Relaxed structures: Ba3Au2Zn2As4

In Ba3Au2Zn2As4, every Zn atom was replaced by Cu, Cd or Hg. Each began in the structure of Ba3Au2Zn2As4, and the atoms and the lattice relaxed within its symmetry.

Ba3Au2Zn2As4 (P-3m1), relaxed in revPBE0:
{"group": "P-3m1", "cell": {"a": 4.504, "c": 16.762}, "sites": [["As", "2d", "1/3", "2/3", 0.4024], ["As", "2d", "1/3", "2/3", 0.8626], ["Au", "2d", "1/3", "2/3", 0.1397], ["Ba", "1a", 0, 0, 0], ["Ba", "2c", 0, 0, 0.2779], ["Zn", "2d", "1/3", "2/3", 0.5558]]}

Ba3Au2Cu2As4 (P-3m1), unstable to distortion according to a learned potential, relaxed in PBEsol:
{"group": "P-3m1", "cell": {"a": 4.355, "c": 16.477}, "sites": [["As", "2d", "1/3", "2/3", 0.4131], ["As", "2d", "1/3", "2/3", 0.8604], ["Au", "2d", "1/3", "2/3", 0.1451], ["Ba", "1a", 0, 0, 0], ["Ba", "2c", 0, 0, 0.2891], ["Cu", "2d", "1/3", "2/3", 0.5574]]}

Ba3Au2Cu2As4 (P-3m1), unstable to distortion according to a learned potential, relaxed in HSE06:
{"group": "P-3m1", "cell": {"a": 4.411, "c": 16.717}, "sites": [["As", "2d", "1/3", "2/3", 0.412], ["As", "2d", "1/3", "2/3", 0.8603], ["Au", "2d", "1/3", "2/3", 0.1437], ["Ba", "1a", 0, 0, 0], ["Ba", "2c", 0, 0, 0.289], ["Cu", "2d", "1/3", "2/3", 0.5554]]}

Ba3Au2Cd2As4 (P-3m1), relaxed in HSE06:
{"group": "P-3m1", "cell": {"a": 4.559, "c": 16.861}, "sites": [["As", "2d", "1/3", "2/3", 0.3917], ["As", "2d", "1/3", "2/3", 0.8646], ["Au", "2d", "1/3", "2/3", 0.1361], ["Ba", "1a", 0, 0, 0], ["Ba", "2c", 0, 0, 0.2708], ["Cd", "2d", "1/3", "2/3", 0.5592]]}

Ba3Au2Hg2As4 (P-3m1), relaxed in PBEsol:
{"group": "P-3m1", "cell": {"a": 4.529, "c": 16.5}, "sites": [["As", "2d", "1/3", "2/3", 0.3921], ["As", "2d", "1/3", "2/3", 0.8644], ["Au", "2d", "1/3", "2/3", 0.1375], ["Ba", "1a", 0, 0, 0], ["Ba", "2c", 0, 0, 0.2727], ["Hg", "2d", "1/3", "2/3", 0.5675]]}

Ba3Au2Hg2As4 (P-3m1), relaxed in revPBE0:
{"group": "P-3m1", "cell": {"a": 4.592, "c": 16.943}, "sites": [["As", "2d", "1/3", "2/3", 0.3928], ["As", "2d", "1/3", "2/3", 0.8654], ["Au", "2d", "1/3", "2/3", 0.1365], ["Ba", "1a", 0, 0, 0], ["Ba", "2c", 0, 0, 0.2713], ["Hg", "2d", "1/3", "2/3", 0.5678]]}

Ba3Au2Hg2As4 (P-3m1), relaxed in HSE06:
{"group": "P-3m1", "cell": {"a": 4.566, "c": 16.829}, "sites": [["As", "2d", "1/3", "2/3", 0.3926], ["As", "2d", "1/3", "2/3", 0.8646], ["Au", "2d", "1/3", "2/3", 0.1366], ["Ba", "1a", 0, 0, 0], ["Ba", "2c", 0, 0, 0.2714], ["Hg", "2d", "1/3", "2/3", 0.5673]]}

Ba3Au2Cd2As4 (P-3m1), held on the lattice of Ba3Au2Zn2As4, relaxed in r2SCAN:
{"group": "P-3m1", "cell": {"a": 4.479, "c": 16.652}, "sites": [["As", "2d", "1/3", "2/3", 0.3911], ["As", "2d", "1/3", "2/3", 0.8647], ["Au", "2d", "1/3", "2/3", 0.1361], ["Ba", "1a", 0, 0, 0], ["Ba", "2c", 0, 0, 0.2708], ["Cd", "2d", "1/3", "2/3", 0.5592]]}

Ba3Au2Cd2As4 (P-3m1), held on the lattice of Ba3Au2Zn2As4, relaxed in PBEsol:
{"group": "P-3m1", "cell": {"a": 4.433, "c": 16.408}, "sites": [["As", "2d", "1/3", "2/3", 0.39], ["As", "2d", "1/3", "2/3", 0.8648], ["Au", "2d", "1/3", "2/3", 0.1368], ["Ba", "1a", 0, 0, 0], ["Ba", "2c", 0, 0, 0.2711], ["Cd", "2d", "1/3", "2/3", 0.5593]]}

Ba3Au2Cd2As4 (P-3m1), held on the lattice of Ba3Au2Zn2As4, relaxed in HSE06:
{"group": "P-3m1", "cell": {"a": 4.48, "c": 16.665}, "sites": [["As", "2d", "1/3", "2/3", 0.3908], ["As", "2d", "1/3", "2/3", 0.8648], ["Au", "2d", "1/3", "2/3", 0.1362], ["Ba", "1a", 0, 0, 0], ["Ba", "2c", 0, 0, 0.2707], ["Cd", "2d", "1/3", "2/3", 0.5592]]}
